Relaxed structures from a DFT study of an adlayer of OH on Co/Si-terminated CoSi2(110)

They can include metastable forms and reference structures, such as a clean host or a free molecule. Learned potentials proposed many of the starting structures, and made any amorphous part.

A slab (30 Co, 18 H, 18 O and 60 Si atoms), relaxed in rev-vdW-DF2 with the first 54 atoms held:
126
Lattice="11.3475 0 0 -3.7825 10.6985 0 0 0 25" pbc="T T F"
Co 0 0 6
Si 6.935 0.446 6
Si 9.456 1.337 6
Co 5.043 1.783 6
Si 0.63 2.229 6
Si 3.152 3.12 6
Co -1.261 3.566 6
Si 5.674 4.012 6
Si 8.195 4.904 6
Co 3.783 5.349 6
Si -0.63 5.795 6
Si 1.891 6.687 6
Co -2.522 7.132 6
Si 4.413 7.578 6
Si 6.935 8.47 6
Co 2.522 8.915 6
Si -1.891 9.361 6
Si 0.63 10.253 6
Si 1.261 0.446 7.891
Co 8.195 0.892 7.891
Si 3.783 1.337 7.891
Si 6.304 2.229 7.891
Co 1.891 2.675 7.891
Si 8.826 3.12 7.891
Si 0 4.012 7.891
Co 6.935 4.458 7.891
Si 2.522 4.904 7.891
Si 5.043 5.795 7.891
Co 0.63 6.241 7.891
Si 7.565 6.687 7.891
Si -1.261 7.578 7.891
Co 5.674 8.024 7.891
Si 1.261 8.47 7.891
Si 3.782 9.361 7.891
Co -0.63 9.807 7.891
Si 6.304 10.253 7.891
Co 0 0 9.783
Si 6.935 0.446 9.783
Si 9.456 1.337 9.783
Co 5.043 1.783 9.783
Si 0.63 2.229 9.783
Si 3.152 3.12 9.783
Co -1.261 3.566 9.783
Si 5.674 4.012 9.783
Si 8.195 4.904 9.783
Co 3.783 5.349 9.783
Si -0.63 5.795 9.783
Si 1.891 6.687 9.783
Co -2.522 7.132 9.783
Si 4.413 7.578 9.783
Si 6.935 8.47 9.783
Co 2.522 8.915 9.783
Si -1.891 9.361 9.783
Si 0.63 10.253 9.783
Si 5.23 5.844 11.428
Si -1.151 7.601 11.476
Si 3.777 1.349 11.65
Si 0.025 4.026 11.628
Si 2.509 4.889 11.626
Si 1.252 8.529 11.642
Si 6.242 10.215 11.585
Si 1.161 0.437 11.706
Co 8.153 0.894 11.713
Si 6.315 2.256 11.685
Si 8.855 3.077 11.678
Si 7.629 6.738 11.674
Si 3.748 9.368 11.684
Co 1.891 2.664 11.782
Co 7.003 4.496 11.789
Co 0.669 6.265 11.774
Co -0.708 9.819 11.842
Co 5.596 7.998 12.019
Co 4.021 5.584 13.131
Co -2.203 7.21 13.296
Si 3.32 3.373 13.429
Co -1.168 3.527 13.432
Si 8.432 5.04 13.434
Si 2.115 6.839 13.407
Co 5.023 1.765 13.498
Si 5.638 3.97 13.459
Co 2.47 9.128 13.515
Co 7.26 10.616 13.512
Si 0.638 2.021 13.555
Si -0.461 5.682 13.603
Si 7.159 8.281 13.568
Si -2.117 9.458 13.592
Si 0.437 10.176 13.686
Si 9.123 1.146 13.753
Si 4.388 8.046 14.053
O 8.985 2.603 14.743
O 3.794 0.726 14.763
O 0.011 4.513 14.826
O -0.883 6.904 14.783
O 0.751 8.875 14.825
H 2.835 1.025 14.896
O 4.535 6.495 14.853
H -0.164 7.606 14.877
O 1.311 1.837 15.042
O 2.953 3.703 15.048
O 8.437 0.296 15.091
O 8.107 5.253 15.102
O 1.909 6.41 15.059
Si 3.036 10.64 15.055
O 6.207 1.526 15.17
O 5.922 4.074 15.154
H 1.894 5.427 15.166
O 7.235 7.706 15.197
H 6.855 2.251 15.282
H 2.232 3.027 15.326
H 7.558 6.749 15.283
O -1.829 9.521 15.3
H 7.272 4.783 15.397
H 3.739 6.382 15.431
H 9.332 2.432 15.641
H 5.074 3.955 15.634
H -1.712 8.613 15.642
O 7.253 10.681 15.647
H 0.276 0.821 15.658
H -0.437 4.744 15.665
O 5.062 8.661 15.703
H 1.126 9.164 15.701
H 5.22 9.659 15.671
H 5.974 8.181 15.789
H -3.379 10.01 15.816
O 2.501 10.012 16.532
H 2.217 10.695 17.165

A slab (30 Co, 18 H, 18 O and 60 Si atoms), relaxed in rev-vdW-DF2 with the first 54 atoms held:
126
Lattice="11.3475 0 0 -3.7825 10.6985 0 0 0 25" pbc="T T F"
Co 0 0 6
Si 6.935 0.446 6
Si 9.456 1.337 6
Co 5.043 1.783 6
Si 0.63 2.229 6
Si 3.152 3.12 6
Co -1.261 3.566 6
Si 5.674 4.012 6
Si 8.195 4.904 6
Co 3.783 5.349 6
Si -0.63 5.795 6
Si 1.891 6.687 6
Co -2.522 7.132 6
Si 4.413 7.578 6
Si 6.935 8.47 6
Co 2.522 8.915 6
Si -1.891 9.361 6
Si 0.63 10.253 6
Si 1.261 0.446 7.891
Co 8.195 0.892 7.891
Si 3.783 1.337 7.891
Si 6.304 2.229 7.891
Co 1.891 2.675 7.891
Si 8.826 3.12 7.891
Si 0 4.012 7.891
Co 6.935 4.458 7.891
Si 2.522 4.904 7.891
Si 5.043 5.795 7.891
Co 0.63 6.241 7.891
Si 7.565 6.687 7.891
Si -1.261 7.578 7.891
Co 5.674 8.024 7.891
Si 1.261 8.47 7.891
Si 3.782 9.361 7.891
Co -0.63 9.807 7.891
Si 6.304 10.253 7.891
Co 0 0 9.783
Si 6.935 0.446 9.783
Si 9.456 1.337 9.783
Co 5.043 1.783 9.783
Si 0.63 2.229 9.783
Si 3.152 3.12 9.783
Co -1.261 3.566 9.783
Si 5.674 4.012 9.783
Si 8.195 4.904 9.783
Co 3.783 5.349 9.783
Si -0.63 5.795 9.783
Si 1.891 6.687 9.783
Co -2.522 7.132 9.783
Si 4.413 7.578 9.783
Si 6.935 8.47 9.783
Co 2.522 8.915 9.783
Si -1.891 9.361 9.783
Si 0.63 10.253 9.783
Si 3.821 1.32 11.639
Si 8.817 3.087 11.647
Si 0.024 3.976 11.635
Si 5.082 5.819 11.595
Si 7.553 6.722 11.634
Si -1.236 7.557 11.616
Si 1.215 8.409 11.582
Si 6.233 10.262 11.566
Si 1.255 0.453 11.657
Co 8.161 0.9 11.698
Si 6.333 2.268 11.652
Si 2.561 4.915 11.672
Co 5.609 8.046 11.742
Si 3.715 9.429 11.675
Co 1.969 2.684 11.768
Co 6.968 4.496 11.82
Co 0.625 6.185 11.788
Co -0.61 9.813 11.834
Co 11.171 0.06 13.408
Si 3.424 3.202 13.394
Co 10.137 3.383 13.403
Co 3.936 5.418 13.41
Si 2.023 6.732 13.448
Co -2.489 7.185 13.394
Si 7.004 8.52 13.381
Co 5.144 1.643 13.452
Si 0.716 2.118 13.495
Si 5.69 3.91 13.544
Si 8.369 4.943 13.505
Si -0.64 5.652 13.543
Si 4.212 7.739 13.47
Co 2.356 9.019 13.467
Si -2.097 9.432 13.506
Si 9.113 0.878 13.758
Si 0.359 10.159 13.809
O -0.953 6.96 14.738
O 3.852 0.78 14.831
O 9.056 2.3 14.775
O -0.111 4.538 14.841
O 4.794 6.779 14.793
O 7.202 7.738 14.878
H 0.174 8.133 14.946
O 0.781 8.932 14.904
H 2.912 1.052 14.996
O 6.405 1.209 15.038
O 3.162 3.658 15.016
H 6.449 7.104 15.028
O 4.831 10.509 14.999
O 1.285 2.027 15.104
O 1.856 6.425 15.097
Si 3.199 10.303 15.065
O 5.983 3.909 15.249
O 8.283 4.99 15.202
O -1.794 9.57 15.153
H 1.449 5.556 15.296
H 2.347 3.233 15.402
O 11.171 0.112 15.466
H 6.87 1.959 15.46
H -1.446 6.711 15.546
H -2.653 9.958 15.547
H 0.658 1.349 15.561
H 9.544 2.107 15.601
H -0.736 4.574 15.594
H 7.436 4.626 15.567
H 5.107 3.812 15.685
H 4.362 6.886 15.716
H 6.563 10.436 15.822
O 2.901 9.721 16.621
H 1.964 9.437 16.658
H 3.651 8.216 17.1
O 4.054 7.314 17.233
H 4.877 7.471 17.726

A slab (30 Co, 18 H, 18 O and 60 Si atoms), relaxed in rev-vdW-DF2 with the first 54 atoms held:
126
Lattice="11.3475 0 0 -3.7825 10.6985 0 0 0 25" pbc="T T F"
Co 0 0 6
Si 6.935 0.446 6
Si 9.456 1.337 6
Co 5.043 1.783 6
Si 0.63 2.229 6
Si 3.152 3.12 6
Co -1.261 3.566 6
Si 5.674 4.012 6
Si 8.195 4.904 6
Co 3.783 5.349 6
Si -0.63 5.795 6
Si 1.891 6.687 6
Co -2.522 7.132 6
Si 4.413 7.578 6
Si 6.935 8.47 6
Co 2.522 8.915 6
Si -1.891 9.361 6
Si 0.63 10.253 6
Si 1.261 0.446 7.891
Co 8.195 0.892 7.891
Si 3.783 1.337 7.891
Si 6.304 2.229 7.891
Co 1.891 2.675 7.891
Si 8.826 3.12 7.891
Si 0 4.012 7.891
Co 6.935 4.458 7.891
Si 2.522 4.904 7.891
Si 5.043 5.795 7.891
Co 0.63 6.241 7.891
Si 7.565 6.687 7.891
Si -1.261 7.578 7.891
Co 5.674 8.024 7.891
Si 1.261 8.47 7.891
Si 3.782 9.361 7.891
Co -0.63 9.807 7.891
Si 6.304 10.253 7.891
Co 0 0 9.783
Si 6.935 0.446 9.783
Si 9.456 1.337 9.783
Co 5.043 1.783 9.783
Si 0.63 2.229 9.783
Si 3.152 3.12 9.783
Co -1.261 3.566 9.783
Si 5.674 4.012 9.783
Si 8.195 4.904 9.783
Co 3.783 5.349 9.783
Si -0.63 5.795 9.783
Si 1.891 6.687 9.783
Co -2.522 7.132 9.783
Si 4.413 7.578 9.783
Si 6.935 8.47 9.783
Co 2.522 8.915 9.783
Si -1.891 9.361 9.783
Si 0.63 10.253 9.783
Si 5.24 5.821 11.418
Si 3.764 1.352 11.627
Si 0.044 4.058 11.582
Si 2.526 4.886 11.629
Si -1.208 7.557 11.612
Si 1.249 8.522 11.635
Si 6.23 10.224 11.58
Si 1.179 0.41 11.693
Co 8.161 0.915 11.721
Si 6.323 2.277 11.655
Si 8.882 3.086 11.72
Si 7.613 6.725 11.659
Si 3.736 9.395 11.674
Co 1.885 2.663 11.802
Co 7.011 4.489 11.804
Co 0.706 6.277 11.768
Co -0.684 9.818 11.794
Co 5.547 7.99 11.937
Co 4.04 5.573 13.124
Co 5.034 1.764 13.434
Si 3.319 3.366 13.436
Co -1.034 3.519 13.426
Si 2.145 6.867 13.425
Co -2.398 7.128 13.437
Si 0.644 1.964 13.511
Si 5.639 3.965 13.508
Si 8.477 4.923 13.461
Si 7.062 8.353 13.473
Co 2.478 9.164 13.511
Si -2.077 9.389 13.515
Co 7.296 10.578 13.498
Si -0.464 5.765 13.57
Si 0.447 10.167 13.645
Si 9.31 1.272 13.681
Si 4.411 8.034 14.025
O 3.875 0.723 14.749
O 0.129 4.571 14.72
O 4.734 6.466 14.778
O -0.946 6.864 14.798
O 0.759 8.866 14.782
H 2.92 0.924 14.927
O 7.391 7.508 14.924
H -0.349 7.652 14.935
Si 6.795 0.05 14.995
O 8.468 0.35 15.044
O 6.285 1.612 15.008
O 9.449 2.51 14.983
O 2.915 3.74 15.03
O 1.266 1.833 15.108
O 1.999 6.447 15.071
O -1.737 9.584 15.149
O 5.899 4.01 15.193
O 8.241 4.792 15.176
H 2.011 5.463 15.17
H 6.707 6.854 15.183
H 5.078 10.089 15.286
H 6.25 2.547 15.422
H 2.233 3.12 15.396
H 8.62 3.911 15.432
H 6.781 4.468 15.387
H 4.105 6.216 15.488
H 0.73 1.133 15.601
H -0.296 4.754 15.582
O 5.074 8.743 15.58
H -2.603 9.899 15.561
O 7.298 10.627 15.552
H 10.019 2.08 15.658
H 1.011 9.167 15.685
H 6.839 9.892 15.996
H 4.368 8.714 16.261
O 2.647 10.099 16.522
H 6.259 0.052 17.225

A slab (30 Co, 18 H, 18 O and 60 Si atoms), relaxed in rev-vdW-DF2 with the first 54 atoms held:
126
Lattice="11.3475 0 0 -3.7825 10.6985 0 0 0 25" pbc="T T F"
Co 0 0 6
Si 6.935 0.446 6
Si 9.456 1.337 6
Co 5.043 1.783 6
Si 0.63 2.229 6
Si 3.152 3.12 6
Co -1.261 3.566 6
Si 5.674 4.012 6
Si 8.195 4.904 6
Co 3.783 5.349 6
Si -0.63 5.795 6
Si 1.891 6.687 6
Co -2.522 7.132 6
Si 4.413 7.578 6
Si 6.935 8.47 6
Co 2.522 8.915 6
Si -1.891 9.361 6
Si 0.63 10.253 6
Si 1.261 0.446 7.891
Co 8.195 0.892 7.891
Si 3.783 1.337 7.891
Si 6.304 2.229 7.891
Co 1.891 2.675 7.891
Si 8.826 3.12 7.891
Si 0 4.012 7.891
Co 6.935 4.458 7.891
Si 2.522 4.904 7.891
Si 5.043 5.795 7.891
Co 0.63 6.241 7.891
Si 7.565 6.687 7.891
Si -1.261 7.578 7.891
Co 5.674 8.024 7.891
Si 1.261 8.47 7.891
Si 3.782 9.361 7.891
Co -0.63 9.807 7.891
Si 6.304 10.253 7.891
Co 0 0 9.783
Si 6.935 0.446 9.783
Si 9.456 1.337 9.783
Co 5.043 1.783 9.783
Si 0.63 2.229 9.783
Si 3.152 3.12 9.783
Co -1.261 3.566 9.783
Si 5.674 4.012 9.783
Si 8.195 4.904 9.783
Co 3.783 5.349 9.783
Si -0.63 5.795 9.783
Si 1.891 6.687 9.783
Co -2.522 7.132 9.783
Si 4.413 7.578 9.783
Si 6.935 8.47 9.783
Co 2.522 8.915 9.783
Si -1.891 9.361 9.783
Si 0.63 10.253 9.783
Si 3.825 1.307 11.636
Si 8.814 3.089 11.648
Si 0.017 3.979 11.635
Si 2.547 4.924 11.648
Si 5.066 5.829 11.624
Si -1.245 7.553 11.629
Si 1.22 8.425 11.6
Si 6.244 10.254 11.573
Si 1.237 0.449 11.651
Co 8.174 0.901 11.695
Si 6.332 2.253 11.67
Co 1.957 2.682 11.736
Si 7.56 6.728 11.657
Co 5.624 8.051 11.744
Si 3.72 9.427 11.678
Co 6.973 4.5 11.782
Co 0.625 6.192 11.797
Co -0.658 9.808 11.793
Si 3.381 3.187 13.335
Co 11.172 0.072 13.416
Co 10.147 3.355 13.415
Co 3.863 5.39 13.443
Co -2.465 7.179 13.43
Si 4.223 7.684 13.441
Si 7.022 8.505 13.41
Co 5.094 1.736 13.517
Si 0.758 2.102 13.496
Si 5.671 3.958 13.479
Si 8.376 4.932 13.474
Si 1.991 6.731 13.495
Co 2.389 9.001 13.481
Si -2.082 9.435 13.534
Si -0.586 5.63 13.585
Si 0.452 10.176 13.646
Si 9.123 0.864 13.758
O 3.934 0.708 14.805
O 9.047 2.285 14.789
O -0.042 4.429 14.761
O -1.04 6.804 14.766
O 4.778 6.765 14.822
O 0.658 8.839 14.757
O 3.104 3.979 14.855
H -0.404 7.558 14.898
H 2.992 0.997 14.967
O 1.458 1.987 15.044
O 7.134 7.84 14.958
Si 3.152 10.376 15.022
O 4.793 10.519 14.999
O 6.44 1.322 15.102
H 2.167 4.126 15.118
O 8.22 4.955 15.139
O 1.648 6.382 15.113
H 6.415 7.181 15.126
H 7.168 1.975 15.207
O 5.905 4.008 15.187
O -1.791 9.622 15.176
O 11.139 0.182 15.46
H 7.346 4.643 15.486
H 0.835 1.377 15.554
H 9.574 2.083 15.591
H 5.036 3.902 15.625
H -0.462 4.638 15.621
H -2.66 9.987 15.553
H 4.287 6.921 15.676
H 0.848 9.144 15.67
H 2.216 6.778 15.808
H 6.591 10.398 15.82
O 2.677 9.87 16.601
O 3.384 7.373 17.063
H 3.179 8.354 17.09
H 2.514 10.616 17.204
H 3.521 7.055 17.969

A slab (30 Co, 18 H, 18 O and 60 Si atoms), relaxed in rev-vdW-DF2 with the first 54 atoms held:
126
Lattice="11.3475 0 0 -3.7825 10.6985 0 0 0 25" pbc="T T F"
Co 0 0 6
Si 6.935 0.446 6
Si 9.456 1.337 6
Co 5.043 1.783 6
Si 0.63 2.229 6
Si 3.152 3.12 6
Co -1.261 3.566 6
Si 5.674 4.012 6
Si 8.195 4.904 6
Co 3.783 5.349 6
Si -0.63 5.795 6
Si 1.891 6.687 6
Co -2.522 7.132 6
Si 4.413 7.578 6
Si 6.935 8.47 6
Co 2.522 8.915 6
Si -1.891 9.361 6
Si 0.63 10.253 6
Si 1.261 0.446 7.891
Co 8.195 0.892 7.891
Si 3.783 1.337 7.891
Si 6.304 2.229 7.891
Co 1.891 2.675 7.891
Si 8.826 3.12 7.891
Si 0 4.012 7.891
Co 6.935 4.458 7.891
Si 2.522 4.904 7.891
Si 5.043 5.795 7.891
Co 0.63 6.241 7.891
Si 7.565 6.687 7.891
Si -1.261 7.578 7.891
Co 5.674 8.024 7.891
Si 1.261 8.47 7.891
Si 3.782 9.361 7.891
Co -0.63 9.807 7.891
Si 6.304 10.253 7.891
Co 0 0 9.783
Si 6.935 0.446 9.783
Si 9.456 1.337 9.783
Co 5.043 1.783 9.783
Si 0.63 2.229 9.783
Si 3.152 3.12 9.783
Co -1.261 3.566 9.783
Si 5.674 4.012 9.783
Si 8.195 4.904 9.783
Co 3.783 5.349 9.783
Si -0.63 5.795 9.783
Si 1.891 6.687 9.783
Co -2.522 7.132 9.783
Si 4.413 7.578 9.783
Si 6.935 8.47 9.783
Co 2.522 8.915 9.783
Si -1.891 9.361 9.783
Si 0.63 10.253 9.783
Si 5.221 5.737 11.465
Si 3.821 9.465 11.476
Si 6.268 10.126 11.475
Si 2.429 4.927 11.6
Co 0.581 6.253 11.644
Si -1.224 7.628 11.551
Si 1.185 0.467 11.701
Si 3.821 1.335 11.691
Si 6.386 2.178 11.719
Si 8.906 3.105 11.741
Si -0.017 4.008 11.684
Si 7.558 6.736 11.678
Co 5.536 7.942 11.725
Si 1.244 8.46 11.685
Co 1.922 2.68 11.764
Co 7.047 4.442 11.812
Co 8.374 0.866 11.903
Co -0.704 9.824 11.977
Co 3.85 5.713 13.111
Co -2.424 7.367 13.348
Si 3.021 7.938 13.341
Co 10.85 0.011 13.37
Si 0.562 2.142 13.444
Si 3.355 3.419 13.384
Co 5.132 1.701 13.528
Si 5.665 4.205 13.527
Si 8.401 5.122 13.514
Si 6.859 8.434 13.5
Co -1.209 3.596 13.638
Si -0.409 5.819 13.608
Co 4.594 9.497 13.608
Si -2.3 9.608 13.665
Si 0.467 10.321 13.777
Si 9.299 1.553 13.994
Si 6.886 0.232 14.442
O 5.393 5.653 14.462
O 2.719 6.774 14.556
O 0.778 5.203 14.696
H 1.886 6.173 14.684
O -0.981 7.056 14.671
H -0.334 7.804 14.841
O 0.847 8.986 14.767
O 5.898 3.152 14.934
O 3.864 0.807 14.978
O 1.29 1.937 14.992
H 2.918 1.1 15.056
O 7.881 1.656 15.054
H 7.289 2.474 15.148
O 3.204 3.615 15.074
O 7.933 5.293 15.147
O 10.293 0.891 15.293
O 6.734 7.929 15.305
O -2 9.795 15.328
H 2.402 3.158 15.424
H 0.291 4.763 15.444
H 5.078 5.557 15.383
H 0.624 1.441 15.53
H 5.096 3.216 15.511
H 6.977 6.973 15.482
O -1.301 3.815 15.583
Si 5.102 8.642 15.603
H 1.361 9.264 15.567
H 8.665 4.832 15.664
H 9.877 0.231 15.932
H 3.583 7.089 15.944
H -2.674 9.328 15.857
H 10.154 2.977 16.065
O 2.599 10.503 16.057
H 5.702 0.414 16.406
O 4.338 7.465 16.468
O 5.565 9.724 16.828
H 4.78 10.02 17.326

A slab (30 Co and 60 Si atoms), relaxed in rev-vdW-DF2 with the first 54 atoms held:
90
Lattice="11.3475 0 0 -3.7825 10.6985 0 0 0 25" pbc="T T F"
Co 0 0 6
Si 6.935 0.446 6
Si 9.456 1.337 6
Co 5.043 1.783 6
Si 0.63 2.229 6
Si 3.152 3.12 6
Co -1.261 3.566 6
Si 5.674 4.012 6
Si 8.195 4.904 6
Co 3.783 5.349 6
Si -0.63 5.795 6
Si 1.891 6.687 6
Co -2.522 7.132 6
Si 4.413 7.578 6
Si 6.935 8.47 6
Co 2.522 8.915 6
Si -1.891 9.361 6
Si 0.63 10.253 6
Si 1.261 0.446 7.891
Co 8.195 0.892 7.891
Si 3.783 1.337 7.891
Si 6.304 2.229 7.891
Co 1.891 2.675 7.891
Si 8.826 3.12 7.891
Si 0 4.012 7.891
Co 6.935 4.458 7.891
Si 2.522 4.904 7.891
Si 5.043 5.795 7.891
Co 0.63 6.241 7.891
Si 7.565 6.687 7.891
Si -1.261 7.578 7.891
Co 5.674 8.024 7.891
Si 1.261 8.47 7.891
Si 3.782 9.361 7.891
Co -0.63 9.807 7.891
Si 6.304 10.253 7.891
Co 0 0 9.783
Si 6.935 0.446 9.783
Si 9.456 1.337 9.783
Co 5.043 1.783 9.783
Si 0.63 2.229 9.783
Si 3.152 3.12 9.783
Co -1.261 3.566 9.783
Si 5.674 4.012 9.783
Si 8.195 4.904 9.783
Co 3.783 5.349 9.783
Si -0.63 5.795 9.783
Si 1.891 6.687 9.783
Co -2.522 7.132 9.783
Si 4.413 7.578 9.783
Si 6.935 8.47 9.783
Co 2.522 8.915 9.783
Si -1.891 9.361 9.783
Si 0.63 10.253 9.783
Co 1.892 2.674 11.613
Co 0.63 6.241 11.613
Co -0.63 9.807 11.613
Si 1.26 0.445 11.695
Co 8.196 0.891 11.678
Si 3.784 1.337 11.694
Si 6.291 2.224 11.692
Si 8.84 3.123 11.693
Si -0.002 4.012 11.694
Co 6.934 4.458 11.68
Si 2.523 4.903 11.694
Si 5.029 5.792 11.693
Si 7.579 6.691 11.692
Si -1.263 7.578 11.695
Co 5.674 8.024 11.677
Si 1.262 8.47 11.695
Si 3.768 9.356 11.693
Si 6.319 10.257 11.693
Si 6.875 0.426 13.502
Si 9.516 1.355 13.503
Si 5.61 3.992 13.501
Si 8.259 4.923 13.501
Si 4.354 7.56 13.503
Si 6.993 8.489 13.503
Co 0.022 0.007 13.566
Co 5.023 1.775 13.564
Si 0.69 2.251 13.559
Si 3.094 3.098 13.56
Co -1.239 3.572 13.565
Co 3.76 5.344 13.565
Si -0.572 5.817 13.561
Si 1.831 6.664 13.559
Co -2.501 7.141 13.565
Co 2.5 8.908 13.566
Si -1.831 9.384 13.561
Si 0.57 10.229 13.561
